Relaxed point defects in SbAsP2In4 (C2)

Each is one defect in a periodic cell, named by the atoms that it adds and removes. Nearby atoms may have rearranged, and its site needn't be the most stable one. Unless it was free, the lattice is the bulk crystal's, which may come from another functional.

One In vacancy (As6In23P12Sb6, charge +1), loosely relaxed in r2SCAN+rVV10:
47
Lattice="6.7979 -9.1422 0.0028 -6.7979 -9.1422 -0.0028 5.4664 0 -10.8819" pbc="T T T"
In 5.416 -4.319 -10.818
P 3.362 -9.131 -10.266
P 3.346 -15.266 -10.177
P 3.381 -2.985 -10.038
In 8.197 -13.696 -9.564
In 1.478 -10.69 -9.58
In 8.192 -7.744 -9.585
Sb 5.954 -12.06 -9.169
Sb -0.666 -9.09 -8.788
Sb 6.132 -6.042 -8.728
In 3.972 -7.741 -8.188
In 3.999 -13.788 -8.146
In 4.039 -1.601 -7.92
As 2.039 -6.06 -7.464
As 2.05 -12.145 -7.426
As 8.822 -9.103 -7.404
In 6.697 -10.559 -6.828
In -0.019 -13.535 -6.557
In 0.008 -7.512 -6.594
P 4.75 -15.186 -6.133
P 4.703 -9.094 -6.12
P 4.817 -2.928 -5.784
In 2.715 -4.406 -5.481
In 2.779 -16.651 -5.427
In 2.694 -10.552 -5.396
P 0.619 -3.007 -4.899
P 0.765 -15.18 -4.704
P 0.702 -9.103 -4.683
In 5.426 -13.643 -4.212
In 5.474 -7.519 -4.234
In -1.214 -10.569 -3.686
As 3.44 -6.003 -3.478
As -3.415 -9.124 -3.432
As 3.327 -12.211 -3.346
In 1.409 -1.632 -2.865
In 1.521 -7.69 -2.713
Sb 1.178 -13.68 -2.644
Sb 6.047 -9.182 -2.077
Sb -0.679 -6.066 -2.024
In -2.894 -7.662 -1.315
In 3.887 -10.727 -1.164
In 3.673 -4.795 -1.183
P 2.025 -15.175 -0.723
In -0.349 -10.571 -0.718
P 1.924 -9.185 -0.689
P 2.021 -2.965 -0.718
In -0.045 -16.563 -0.034

One In vacancy (As6In23P12Sb6, charge +3), relaxed in r2SCAN+rVV10:
47
Lattice="6.7979 -9.1422 0.0028 -6.7979 -9.1422 -0.0028 5.4664 0 -10.8819" pbc="T T T"
In 5.459 -4.323 -10.77
In 5.482 -10.174 -10.633
P 3.39 -15.252 -10.182
P 3.284 -9.06 -10.221
P 3.372 -3.022 -10.13
In 1.472 -10.737 -9.569
In 8.28 -7.715 -9.555
In 1.47 -4.635 -9.64
Sb 6.071 -12.21 -8.894
Sb -0.667 -9.111 -8.827
Sb 6.144 -6.103 -8.737
In 3.925 -13.834 -8.106
In 3.952 -7.72 -8.104
In 3.967 -1.588 -8.094
As 2.026 -6.051 -7.475
As 2.046 -12.146 -7.422
As 8.817 -9.1 -7.38
In 6.74 -10.551 -6.69
In -0.005 -7.496 -6.666
In 0.017 -13.591 -6.599
P 4.72 -15.233 -6.123
P 4.708 -9.11 -6.099
P 4.737 -3.026 -6.063
In 2.643 -4.422 -5.477
In 2.73 -16.648 -5.377
In 2.718 -10.582 -5.403
P 0.604 -3.032 -4.822
P 0.731 -15.148 -4.661
P 0.732 -9.086 -4.742
In -1.433 -10.326 -4.483
In 5.393 -13.673 -4.237
In 5.46 -7.522 -4.23
As 3.402 -6.039 -3.508
As 3.297 -12.242 -3.38
As -3.46 -9.172 -3.381
In 1.37 -1.704 -2.794
In 1.439 -7.669 -2.738
Sb 1.108 -13.6 -2.639
Sb 6.057 -9.174 -2.084
Sb -0.67 -6.015 -2.013
In -2.834 -7.611 -1.359
In 3.937 -10.787 -1.242
In 3.628 -4.889 -1.196
P 2.006 -15.164 -0.796
P 2.066 -9.125 -0.723
P 2.06 -3.006 -0.692
In -0.022 -16.568 -0.049

One In vacancy (As6In23P12Sb6, charge -1), loosely relaxed in r2SCAN+rVV10:
47
Lattice="6.7979 -9.1422 0.0028 -6.7979 -9.1422 -0.0028 5.4664 0 -10.8819" pbc="T T T"
P 3.633 -15.489 -10.304
P 3.359 -3.111 -10.214
P 3.405 -9.145 -10.121
In 8.351 -7.643 -9.677
In 1.451 -4.743 -9.71
In 1.383 -10.678 -9.61
Sb -0.847 -8.932 -9.38
Sb 6.141 -12.216 -8.811
Sb 6.162 -6.122 -8.789
In 3.933 -13.909 -8.304
In 4.058 -1.606 -8.243
In 4.032 -7.771 -8.016
As 2.049 -12.177 -7.482
As 8.866 -9.141 -7.495
As 2.067 -6.077 -7.464
In -0.074 -7.485 -6.874
In 0.015 -13.626 -6.617
In 6.826 -10.574 -6.644
P 4.697 -15.212 -6.178
P 4.757 -3.001 -6.159
P 4.814 -9.137 -5.918
In 2.734 -16.724 -5.444
In 2.735 -10.615 -5.444
In 2.736 -4.446 -5.443
P 0.658 -9.136 -4.97
P 0.773 -15.212 -4.708
P 0.715 -3.001 -4.728
In 5.457 -13.626 -4.269
In -1.356 -10.573 -4.244
In 5.544 -7.485 -4.013
As 3.421 -12.177 -3.406
As -3.396 -9.141 -3.393
As 3.404 -6.076 -3.423
In 1.439 -7.771 -2.871
In 1.539 -13.909 -2.582
In 1.412 -1.606 -2.644
Sb -0.67 -12.215 -2.078
Sb -0.692 -6.122 -2.097
Sb 6.318 -8.931 -1.507
In 4.089 -10.678 -1.278
In -2.88 -7.645 -1.21
In 4.023 -4.743 -1.177
P 2.066 -9.145 -0.766
P 2.114 -3.111 -0.674
P 1.839 -15.489 -0.582
In 0.002 -10.456 -0.004
In 0.004 -4.382 -0.002

One In vacancy (As6In23P12Sb6, charge -3), loosely relaxed in r2SCAN+rVV10:
47
Lattice="6.7979 -9.1422 0.0028 -6.7979 -9.1422 -0.0028 5.4664 0 -10.8819" pbc="T T T"
P 3.601 -15.437 -10.291
P 3.376 -9.163 -10.182
P 3.392 -3.04 -10.195
In 1.496 -4.722 -9.714
In 1.335 -10.654 -9.555
In 8.369 -7.649 -9.634
Sb -0.796 -8.842 -9.21
Sb 6.154 -12.225 -8.817
Sb 6.158 -6.115 -8.802
In 3.958 -13.933 -8.267
In 4.151 -1.564 -8.186
In 3.989 -7.761 -8.113
As 2.067 -12.194 -7.487
As 8.884 -9.147 -7.467
As 2.044 -6.09 -7.459
In -0.045 -7.633 -6.788
In 6.821 -10.585 -6.657
In 0.021 -13.63 -6.616
P 4.743 -15.228 -6.15
P 4.757 -9.145 -6.073
P 4.747 -3.025 -6.135
In 2.736 -16.687 -5.444
In 2.735 -10.635 -5.443
In 2.736 -4.504 -5.444
P 0.714 -9.144 -4.814
P 0.724 -3.026 -4.753
P 0.728 -15.229 -4.737
In 5.45 -13.63 -4.271
In -1.351 -10.583 -4.231
In 5.516 -7.633 -4.1
As 3.403 -12.194 -3.399
As -3.415 -9.147 -3.421
As 3.428 -6.089 -3.429
In 1.483 -7.76 -2.774
In 1.32 -1.567 -2.701
In 1.512 -13.934 -2.62
Sb -0.684 -12.224 -2.072
Sb -0.686 -6.115 -2.084
Sb 6.268 -8.843 -1.679
In 4.136 -10.654 -1.332
In -2.898 -7.651 -1.253
In 3.976 -4.721 -1.173
P 2.096 -9.162 -0.705
P 2.08 -3.041 -0.691
P 1.871 -15.438 -0.596
In 0.003 -10.468 -0.003
In 0.002 -4.356 -0.002

One In vacancy (As6In23P12Sb6, charge +2, atomic moments summing to 0.5 μB), loosely relaxed in r2SCAN+rVV10:
47
Lattice="6.7979 -9.1422 0.0028 -6.7979 -9.1422 -0.0028 5.4664 0 -10.8819" pbc="T T T"
In 5.424 -4.321 -10.814
P 3.306 -9.092 -10.259
P 3.352 -15.265 -10.173
P 3.377 -3.007 -10.055
In 1.464 -10.709 -9.578
In 8.216 -7.734 -9.564
In 1.41 -4.585 -9.577
Sb 5.985 -12.1 -9.071
Sb -0.67 -9.093 -8.808
Sb 6.129 -6.063 -8.744
In 3.972 -7.737 -8.165
In 3.967 -13.804 -8.13
In 4.018 -1.591 -7.969
As 2.031 -6.072 -7.465
As 2.045 -12.147 -7.428
As 8.816 -9.106 -7.392
In 6.707 -10.55 -6.772
In -0.016 -13.558 -6.584
In -0.006 -7.525 -6.613
P 4.744 -15.204 -6.131
P 4.706 -9.093 -6.116
P 4.799 -2.952 -5.868
In 2.697 -4.405 -5.494
In 2.782 -16.66 -5.408
In 2.721 -10.568 -5.403
P 0.614 -3.021 -4.879
P 0.76 -15.168 -4.695
P 0.741 -9.099 -4.697
In 5.427 -13.668 -4.219
In 5.471 -7.512 -4.236
In -1.243 -10.525 -3.89
As 3.438 -6 -3.496
As 3.329 -12.224 -3.361
As -3.438 -9.149 -3.39
In 1.386 -1.663 -2.843
Sb 1.148 -13.62 -2.667
In 1.521 -7.674 -2.731
Sb 6.046 -9.177 -2.085
Sb -0.674 -6.067 -2.02
In -2.902 -7.618 -1.33
In 3.917 -10.765 -1.184
In 3.643 -4.835 -1.184
P 1.985 -15.139 -0.752
P 2.001 -9.158 -0.714
P 2.027 -2.978 -0.711
In -0.221 -10.437 -0.41
In -0.049 -16.559 -0.047

One In vacancy (As6In23P12Sb6, charge -2, atomic moments summing to 0.5 μB), loosely relaxed in r2SCAN+rVV10:
47
Lattice="6.7979 -9.1422 0.0028 -6.7979 -9.1422 -0.0028 5.4664 0 -10.8819" pbc="T T T"
P 3.62 -15.466 -10.298
P 3.393 -9.151 -10.152
P 3.374 -3.075 -10.205
In 8.36 -7.645 -9.654
In 1.472 -4.733 -9.714
In 1.365 -10.668 -9.582
Sb -0.818 -8.895 -9.28
Sb 6.147 -12.221 -8.815
Sb 6.158 -6.118 -8.798
In 3.947 -13.923 -8.286
In 4.099 -1.589 -8.211
In 4.012 -7.767 -8.06
As 2.061 -12.186 -7.483
As 8.873 -9.143 -7.479
As 2.057 -6.081 -7.463
In -0.061 -7.55 -6.838
In 6.824 -10.582 -6.651
In 0.018 -13.629 -6.619
P 4.72 -15.217 -6.163
P 4.753 -3.014 -6.146
P 4.789 -9.138 -5.99
In 2.735 -16.703 -5.444
In 2.736 -10.623 -5.444
In 2.736 -4.477 -5.444
P 0.684 -9.138 -4.897
P 0.751 -15.217 -4.724
P 0.719 -3.016 -4.742
In 5.452 -13.628 -4.267
In -1.353 -10.58 -4.237
In 5.532 -7.55 -4.047
As 3.41 -12.186 -3.404
As -3.403 -9.143 -3.408
As 3.413 -6.079 -3.424
In 1.46 -7.767 -2.828
In 1.372 -1.59 -2.676
In 1.525 -13.922 -2.601
Sb -0.676 -12.22 -2.075
Sb -0.688 -6.119 -2.09
Sb 6.289 -8.895 -1.606
In 4.106 -10.668 -1.305
In -2.889 -7.646 -1.232
In 4 -4.733 -1.172
P 2.078 -9.15 -0.735
P 2.098 -3.075 -0.682
P 1.852 -15.466 -0.589
In 0.003 -10.464 -0.004
In 0.003 -4.368 -0.004

One Sb vacancy (As6In24P12Sb5, charge +1), relaxed in r2SCAN+rVV10:
47
Lattice="6.7979 -9.1422 0.0028 -6.7979 -9.1422 -0.0028 5.4664 0 -10.8819" pbc="T T T"
In 5.477 -4.406 -10.871
P 3.433 -3.004 -10.253
In 5.707 -16.774 -10.202
P 3.508 -15.314 -10.187
P 3.404 -9.091 -10.149
In 1.755 -10.931 -9.709
In 8.31 -7.68 -9.722
In 1.551 -4.638 -9.599
Sb 6.145 -12.184 -8.823
Sb 6.151 -6.144 -8.811
In 3.936 -13.819 -8.165
In 3.739 -1.806 -8.056
In 3.989 -7.738 -8.013
As 8.84 -9.069 -7.496
As 2.003 -6.103 -7.455
As 2.003 -12.142 -7.42
In -0.188 -7.613 -7.196
In 6.787 -10.568 -6.652
In -0.008 -13.673 -6.641
P 4.735 -15.235 -6.196
P 4.749 -3.047 -6.112
P 4.776 -9.117 -5.98
In 2.743 -16.659 -5.435
In 2.702 -10.545 -5.412
In 2.693 -4.504 -5.433
P 0.616 -9.064 -5.079
P 0.707 -3.016 -4.775
P 0.738 -15.214 -4.73
In 5.45 -13.631 -4.307
In -1.329 -10.527 -4.278
In 5.534 -7.538 -4.061
As 3.386 -12.21 -3.449
As -3.405 -9.136 -3.439
As 3.405 -6.102 -3.448
In 1.379 -7.73 -2.952
In 1.455 -13.872 -2.663
In 1.447 -1.645 -2.746
Sb -0.674 -12.153 -2.097
Sb -0.711 -6.076 -2.109
Sb 6.256 -9.075 -1.756
In 3.999 -10.687 -1.361
In -2.852 -7.675 -1.287
In 4.057 -4.721 -1.292
P 2.046 -9.107 -0.836
P 2.093 -3.116 -0.717
P 2.03 -15.299 -0.58
In 0.024 -10.432 -0.009

One Sb vacancy (As6In24P12Sb5, charge +3), relaxed in r2SCAN+rVV10:
47
Lattice="6.7979 -9.1422 0.0028 -6.7979 -9.1422 -0.0028 5.4664 0 -10.8819" pbc="T T T"
In 5.456 -4.435 -10.864
P 3.368 -15.235 -10.162
P 3.365 -9.12 -10.173
P 3.407 -3.056 -10.229
In 1.814 -11.025 -9.709
In 8.277 -7.737 -9.66
In 1.465 -4.62 -9.595
Sb 6.146 -12.144 -8.809
Sb 6.149 -6.149 -8.811
In 4.014 -13.795 -8.141
In 4.032 -7.803 -8.074
In 3.682 -1.905 -8.023
As 8.894 -9.087 -7.468
As 2.1 -6.098 -7.492
As 2.032 -12.175 -7.403
In 0.007 -13.696 -6.653
In 6.841 -10.569 -6.62
In 0.089 -7.266 -6.379
P 4.702 -15.202 -6.128
P 4.796 -9.137 -6.055
P 4.78 -3.068 -6.101
In 2.732 -16.688 -5.407
In 2.772 -10.555 -5.439
In 2.743 -4.516 -5.413
P 0.735 -15.234 -4.754
P 0.692 -9.157 -4.844
P 0.735 -3.051 -4.778
In 5.451 -13.587 -4.239
In -1.362 -10.579 -4.238
In 5.498 -7.536 -4.184
As 3.394 -12.168 -3.45
As -3.398 -9.147 -3.441
As 3.402 -6.135 -3.444
In 1.479 -13.821 -2.77
In 1.432 -7.753 -2.791
In 1.505 -1.68 -2.778
Sb -0.69 -12.204 -2.084
Sb -0.701 -6.096 -2.096
Sb 6.145 -9.219 -1.997
In 3.915 -10.751 -1.293
In -2.823 -7.723 -1.315
In 3.957 -4.682 -1.325
P 2.123 -15.22 -0.689
P 2.038 -9.15 -0.739
P 2.035 -3.095 -0.709
In -0.082 -16.306 -0.287
In -0.022 -10.455 -0.027

One Sb vacancy (As6In24P12Sb5, charge -1), relaxed in r2SCAN+rVV10:
47
Lattice="6.7979 -9.1422 0.0028 -6.7979 -9.1422 -0.0028 5.4664 0 -10.8819" pbc="T T T"
In 5.508 -10.443 -10.868
In 5.483 -4.297 -10.846
In 5.988 -17.045 -10.528
P 3.653 -15.483 -10.168
P 3.437 -9.128 -10.201
P 3.543 -2.834 -10.039
In 1.168 -10.311 -9.77
In 8.338 -7.7 -9.63
In 1.637 -4.586 -9.506
Sb 6.148 -12.205 -8.811
Sb 6.149 -6.105 -8.807
In 3.879 -13.796 -8.227
In 3.951 -7.736 -8.109
In 4.324 -1.222 -7.937
As 1.912 -11.994 -7.618
As 1.804 -6.311 -7.473
As 8.808 -9.126 -7.445
In -0.5 -7.994 -7.008
In 0.013 -13.576 -6.656
In 6.764 -10.571 -6.643
P 4.652 -15.224 -6.206
P 4.715 -9.128 -6.058
P 4.686 -3.08 -6.139
In 2.654 -16.659 -5.458
In 2.658 -10.608 -5.468
In 2.634 -4.588 -5.549
P 0.599 -9.16 -4.879
P 0.703 -3.061 -4.808
P 0.692 -15.18 -4.743
In 5.446 -13.67 -4.31
In -1.395 -10.659 -4.224
In 5.456 -7.514 -4.185
As 3.401 -12.214 -3.442
As -3.411 -9.131 -3.446
As 3.388 -6.067 -3.439
In 1.442 -7.759 -2.852
In 1.505 -1.744 -2.764
In 1.474 -13.883 -2.677
Sb -0.638 -6.039 -2.087
Sb -0.664 -12.208 -2.029
Sb 6.239 -9.142 -1.998
In 4.05 -10.749 -1.282
In -2.741 -7.673 -1.301
In 4.081 -4.772 -1.19
P 2.102 -9.14 -0.763
P 2.153 -3.082 -0.662
P 2.168 -15.236 -0.596

One Sb vacancy (As6In24P12Sb5, charge -3), relaxed in r2SCAN+rVV10:
47
Lattice="6.7979 -9.1422 0.0028 -6.7979 -9.1422 -0.0028 5.4664 0 -10.8819" pbc="T T T"
In 5.429 -10.432 -10.876
P 3.423 -15.29 -10.215
P 3.409 -3.067 -10.226
P 3.283 -9.242 -10.096
In 5.576 -16.842 -10.039
In 8.303 -7.722 -9.607
In 1.556 -4.688 -9.63
In 0.924 -10.419 -9.314
Sb 6.15 -12.224 -8.826
Sb 6.156 -6.104 -8.804
In 4.548 -1.329 -8.529
In 3.929 -13.862 -8.142
In 4.015 -7.771 -8.108
As 2.029 -12.181 -7.489
As 9 -9.235 -7.523
As 2.106 -6.068 -7.436
In -0.069 -7.609 -7.277
In 6.852 -10.552 -6.668
In 0.01 -13.61 -6.594
P 4.773 -2.92 -6.283
P 4.778 -15.302 -6.176
P 4.766 -9.144 -6.009
In 2.726 -16.725 -5.509
In 2.699 -10.637 -5.472
In 2.802 -4.394 -5.496
P 0.655 -9.089 -5.087
P 0.713 -3.036 -4.765
P 0.723 -15.265 -4.74
In 5.458 -13.685 -4.292
In -1.33 -10.557 -4.339
In 5.49 -7.558 -4.07
As 3.4 -6.045 -3.451
As 3.381 -12.247 -3.441
As -3.407 -9.158 -3.434
In 1.434 -7.771 -2.946
In 1.425 -1.663 -2.694
In 1.452 -13.937 -2.648
Sb -0.686 -12.177 -2.113
Sb -0.702 -6.164 -2.092
Sb 6.214 -9.071 -1.743
In 4.01 -10.767 -1.312
In -2.857 -7.756 -1.2
In 3.933 -4.619 -1.237
P 2.061 -9.143 -0.793
P 1.961 -15.403 -0.571
P 2.077 -2.981 -0.592
In 0.013 -4.377 -0.056

One Sb vacancy (As6In24P12Sb5, charge +2, atomic moments summing to 0.4 μB), relaxed in r2SCAN+rVV10:
47
Lattice="6.7979 -9.1422 0.0028 -6.7979 -9.1422 -0.0028 5.4664 0 -10.8819" pbc="T T T"
In 5.471 -4.417 -10.868
In 5.578 -16.584 -10.608
P 3.425 -15.268 -10.169
P 3.392 -9.106 -10.161
P 3.434 -3.012 -10.243
In 1.762 -10.954 -9.71
In 8.286 -7.71 -9.7
In 1.532 -4.612 -9.601
Sb 6.145 -12.175 -8.817
Sb 6.15 -6.144 -8.806
In 3.951 -13.794 -8.155
In 4.02 -7.782 -8.04
In 3.729 -1.835 -8.043
As 8.86 -9.077 -7.488
As 2.075 -6.094 -7.487
As 2.004 -12.141 -7.415
In -0.062 -7.453 -6.818
In -0.002 -13.678 -6.642
In 6.813 -10.575 -6.64
P 4.693 -15.213 -6.168
P 4.757 -3.059 -6.108
P 4.788 -9.133 -6.008
In 2.724 -16.679 -5.421
In 2.735 -10.558 -5.416
In 2.709 -4.511 -5.422
P 0.651 -9.113 -4.967
P 0.717 -3.036 -4.779
P 0.732 -15.222 -4.738
In 5.455 -13.62 -4.282
In -1.349 -10.554 -4.26
In 5.514 -7.53 -4.117
As 3.386 -12.206 -3.449
As -3.406 -9.144 -3.437
As 3.402 -6.116 -3.447
In 1.406 -7.741 -2.885
In 1.466 -1.667 -2.761
In 1.454 -13.857 -2.703
Sb -0.682 -12.175 -2.09
Sb -0.7 -6.084 -2.107
Sb 6.203 -9.139 -1.873
In 3.962 -10.722 -1.341
In -2.827 -7.697 -1.301
In 4.018 -4.705 -1.31
P 2.042 -9.131 -0.799
P 2.072 -3.11 -0.715
P 2.096 -15.251 -0.629
In 0.006 -10.448 -0.015

One Sb vacancy (As6In24P12Sb5, charge -2, atomic moments summing to 0.6 μB), relaxed in r2SCAN+rVV10:
47
Lattice="6.7979 -9.1422 0.0028 -6.7979 -9.1422 -0.0028 5.4664 0 -10.8819" pbc="T T T"
In 5.371 -10.431 -10.852
P 3.455 -15.291 -10.196
P 3.462 -3.041 -10.225
In 5.711 -16.673 -10.111
P 3.189 -9.249 -10.074
In 8.321 -7.731 -9.619
In 1.589 -4.631 -9.608
In 0.869 -10.604 -9.437
Sb 6.152 -12.208 -8.824
Sb 6.155 -6.134 -8.808
In 4.634 -1.504 -8.397
In 3.901 -13.801 -8.16
In 3.987 -7.777 -8.1
As 9.09 -9.245 -7.555
As 1.971 -12.164 -7.476
As 2.065 -6.076 -7.44
In -0.18 -7.498 -7.216
In 6.907 -10.55 -6.69
In 0.002 -13.666 -6.579
P 4.705 -15.213 -6.161
P 4.765 -3.014 -6.196
P 4.802 -9.148 -6.025
In 2.73 -16.737 -5.51
In 2.697 -10.592 -5.489
In 2.758 -4.446 -5.46
P 0.62 -9.063 -5.114
P 0.712 -3.024 -4.765
P 0.736 -15.283 -4.725
In 5.441 -13.63 -4.279
In -1.33 -10.562 -4.327
In 5.505 -7.582 -4.062
As 3.403 -6.095 -3.45
As 3.381 -12.18 -3.442
As -3.41 -9.163 -3.438
In 1.409 -7.775 -2.947
In 1.466 -13.886 -2.682
In 1.428 -1.667 -2.698
Sb -0.68 -12.166 -2.107
Sb -0.731 -6.168 -2.124
Sb 6.245 -9.055 -1.701
In 4.003 -10.725 -1.29
In 3.99 -4.675 -1.27
In -2.863 -7.763 -1.212
P 2.015 -9.14 -0.784
P 2.083 -3.082 -0.661
P 2.048 -15.295 -0.604
In 0.007 -4.432 -0.074

One As vacancy (As5In24P12Sb6, charge +1), loosely relaxed in r2SCAN+rVV10:
47
Lattice="6.7979 -9.1422 0.0028 -6.7979 -9.1422 -0.0028 5.4664 0 -10.8819" pbc="T T T"
P 3.354 -9.184 -10.267
P 3.397 -15.245 -10.171
P 3.383 -3.081 -10.2
In 1.481 -10.793 -9.577
In 8.292 -7.682 -9.564
In 1.509 -4.721 -9.633
Sb 6.162 -12.243 -8.813
Sb -0.652 -9.14 -8.815
Sb 6.145 -6.057 -8.805
In 4.001 -7.747 -8.196
In 3.992 -13.862 -8.103
In 4.021 -1.694 -8.142
As 2.071 -6.111 -7.462
As 2.071 -12.199 -7.422
As 8.896 -9.166 -7.407
In 0.02 -13.608 -6.588
In 6.808 -10.595 -6.625
In 0.032 -7.546 -6.617
P 4.715 -9.149 -6.157
P 4.722 -3.023 -6.067
P 4.819 -15.187 -6.05
In 2.856 -16.715 -5.435
In 2.67 -10.563 -5.424
In 2.731 -4.511 -5.449
P 0.774 -15.302 -4.768
P 0.588 -9.162 -4.714
P 0.828 -2.953 -4.708
In 5.456 -7.56 -4.279
In 5.533 -13.552 -4.165
In -1.697 -10.406 -4.174
As 3.406 -12.16 -3.444
As 3.4 -6.127 -3.444
In 1.443 -13.807 -2.802
In 1.455 -7.772 -2.742
In 1.758 -1.479 -2.739
Sb -0.749 -12.145 -2.129
Sb 6.19 -9.166 -2.111
Sb -0.759 -6.191 -2.073
In -2.97 -7.878 -1.458
In 3.984 -10.76 -1.285
In 3.987 -4.69 -1.291
P 2.049 -15.27 -0.77
P 2.09 -9.154 -0.66
P 2.1 -3.066 -0.716
In -0.021 -16.561 -0.024
In -0.003 -10.495 -0.011
In -0.016 -4.363 -0.046

One As vacancy (As5In24P12Sb6, charge -1), loosely relaxed in r2SCAN+rVV10:
47
Lattice="6.7979 -9.1422 0.0028 -6.7979 -9.1422 -0.0028 5.4664 0 -10.8819" pbc="T T T"
P 3.365 -15.193 -10.192
P 3.292 -9.183 -10.199
P 3.363 -3.11 -10.238
In 8.289 -7.695 -9.588
In 1.47 -4.716 -9.631
In 1.442 -10.841 -9.541
Sb 6.161 -12.183 -8.814
Sb -0.66 -9.125 -8.812
Sb 6.138 -6.097 -8.798
In 4.001 -7.778 -8.158
In 4.038 -1.746 -8.179
In 4.026 -13.852 -8.113
As 8.956 -9.155 -7.464
As 2.088 -12.221 -7.39
As 2.123 -6.047 -7.445
In 0.085 -13.715 -6.558
In 6.89 -10.573 -6.603
In 0.099 -7.496 -6.64
P 4.876 -15.145 -6.079
P 4.775 -9.148 -6.131
P 4.814 -3.048 -6.105
In 2.75 -10.575 -5.419
In 2.761 -4.422 -5.41
In 3.177 -16.98 -5.343
P 0.929 -15.437 -4.764
P 0.731 -9.134 -4.78
P 0.892 -2.837 -4.59
In -1.708 -10.13 -4.466
In 5.503 -7.538 -4.255
In -1.201 -4.41 -4.14
As 3.401 -12.206 -3.438
As 3.413 -6.092 -3.442
In 1.369 -13.811 -2.819
In 1.435 -7.736 -2.761
In 1.755 -1.291 -2.488
Sb -0.832 -11.983 -2.277
Sb 6.057 -9.17 -2.066
Sb -0.931 -6.344 -2.095
In -3.278 -8.136 -1.477
In 3.906 -10.768 -1.287
In 3.982 -4.595 -1.316
P 1.995 -15.249 -0.751
P 2.039 -9.141 -0.678
P 1.996 -3.122 -0.661
In -0.098 -4.503 -0.09
In -0.079 -16.547 -0.023
In -0.076 -10.471 -0.035

One As vacancy (As5In24P12Sb6, charge -3), relaxed in r2SCAN+rVV10:
47
Lattice="6.7979 -9.1422 0.0028 -6.7979 -9.1422 -0.0028 5.4664 0 -10.8819" pbc="T T T"
In 5.429 -10.548 -10.877
P 3.374 -15.193 -10.211
P 3.393 -3.107 -10.23
P 3.41 -9.188 -10.111
In 1.528 -4.785 -9.675
In 1.485 -10.801 -9.598
In 8.264 -7.674 -9.633
Sb 6.161 -12.319 -8.816
Sb -0.655 -9.138 -8.808
Sb 6.146 -6.004 -8.807
In 4.048 -7.748 -8.105
In 3.999 -1.712 -8.144
In 3.973 -13.935 -8.043
As 8.867 -9.159 -7.543
As 2.052 -12.215 -7.414
As 2.101 -6.071 -7.421
In 6.862 -10.632 -6.667
In 0.025 -7.503 -6.615
In -0.026 -13.602 -6.509
P 4.812 -9.143 -6.099
P 4.678 -15.336 -6.017
P 4.746 -2.902 -5.995
In 2.774 -10.578 -5.439
In 2.722 -4.381 -5.421
In 2.841 -17.228 -5.168
P 0.817 -15.363 -4.794
P 0.78 -9.127 -4.78
P 0.766 -2.903 -4.643
In 5.52 -13.65 -4.215
In -1.676 -9.973 -4.175
In 5.465 -7.504 -4.208
As 3.391 -12.232 -3.443
As 3.397 -6.036 -3.434
In 1.422 -13.908 -2.76
In 1.454 -7.711 -2.778
In 1.776 -1.054 -2.849
Sb -0.709 -12.061 -2.257
Sb -0.838 -6.26 -2.053
Sb 6.047 -9.157 -2.045
In -2.967 -8.315 -1.563
In 3.906 -10.771 -1.286
In 3.996 -4.529 -1.308
P 2.16 -15.405 -0.782
P 2.049 -2.928 -0.827
P 2.015 -9.152 -0.698
In 0.022 -4.368 -0.139
In -0.017 -16.531 -0.024

One As vacancy (As5In24P12Sb6, charge -2, atomic moments summing to 0.6 μB), relaxed in r2SCAN+rVV10:
47
Lattice="6.7979 -9.1422 0.0028 -6.7979 -9.1422 -0.0028 5.4664 0 -10.8819" pbc="T T T"
P 3.368 -15.196 -10.199
P 3.342 -9.186 -10.154
P 3.375 -3.109 -10.237
In 1.457 -10.823 -9.562
In 8.283 -7.693 -9.604
In 1.489 -4.738 -9.647
Sb 6.16 -12.229 -8.816
Sb -0.659 -9.127 -8.81
Sb 6.146 -6.062 -8.802
In 4.021 -1.73 -8.168
In 4.005 -13.88 -8.088
In 4.024 -7.765 -8.133
As 8.923 -9.155 -7.495
As 2.07 -12.22 -7.401
As 2.114 -6.058 -7.437
In 6.882 -10.591 -6.627
In 0.066 -7.494 -6.629
In 0.035 -13.669 -6.537
P 4.79 -15.221 -6.058
P 4.793 -9.143 -6.115
P 4.783 -2.991 -6.069
In 2.762 -10.576 -5.432
In 2.747 -4.412 -5.417
In 3.05 -17.075 -5.258
P 0.877 -15.4 -4.78
P 0.753 -9.134 -4.787
P 0.844 -2.864 -4.613
In -1.694 -10.081 -4.358
In 5.564 -13.588 -4.175
In 5.488 -7.52 -4.237
As 3.395 -12.215 -3.441
As 3.404 -6.073 -3.436
In 1.387 -13.848 -2.796
In 1.442 -7.734 -2.771
In 1.769 -1.212 -2.62
Sb -0.78 -12.016 -2.267
Sb 6.056 -9.163 -2.06
Sb -0.893 -6.314 -2.084
In -3.16 -8.201 -1.502
In 3.91 -10.768 -1.289
In 3.987 -4.573 -1.311
P 2.062 -15.309 -0.762
P 2.031 -9.144 -0.688
P 2.015 -3.05 -0.723
In -0.053 -4.454 -0.106
In -0.053 -16.539 -0.024
In -0.06 -10.496 -0.022
